Relaxed crystal structures

UAlGe2 (P4/mmm), relaxed in r2SCAN:
{"group": "P4/mmm", "cell": {"a": 4.349, "c": 4.015}, "sites": [["U", "1a", 0, 0, 0], ["Al", "1c", 0.5, 0.5, 0], ["Ge", "2e", 0, 0.5, 0.5]]}

UGaGe2 (P4/mmm), relaxed in r2SCAN:
{"group": "P4/mmm", "cell": {"a": 4.31, "c": 4.094}, "sites": [["U", "1a", 0, 0, 0], ["Ga", "1c", 0.5, 0.5, 0], ["Ge", "2e", 0, 0.5, 0.5]]}

Ce2NiGe3 (P6/mmm), relaxed in r2SCAN:
{"group": "P6/mmm", "cell": {"a": 8.296, "c": 4.286}, "sites": [["Ce", "1a", 0, 0, 0], ["Ce", "3f", 0.5, 0, 0], ["Ni", "2d", "1/3", "2/3", 0.5], ["Ge", "6m", 0.1728, 0.3456, 0.5]]}

Sm3Fe2Ge7 (Cmmm), relaxed in r2SCAN:
{"group": "Cmmm", "cell": {"a": 4.239, "b": 25.468, "c": 4.26}, "sites": [["Sm", "2a", 0, 0, 0], ["Sm", "4j", 0, 0.3153, 0.5], ["Fe", "4i", 0, 0.1274, 0], ["Ge", "2c", 0.5, 0, 0.5], ["Ge", "4i", 0, 0.2194, 0], ["Ge", "4i", 0, 0.4099, 0], ["Ge", "4j", 0, 0.0902, 0.5]]}

Pr2NiGe3 (P6/mmm), relaxed in r2SCAN:
{"group": "P6/mmm", "cell": {"a": 8.308, "c": 4.312}, "sites": [["Pr", "1a", 0, 0, 0], ["Pr", "3f", 0.5, 0, 0], ["Ni", "2d", "1/3", "2/3", 0.5], ["Ge", "6m", 0.1735, 0.347, 0.5]]}
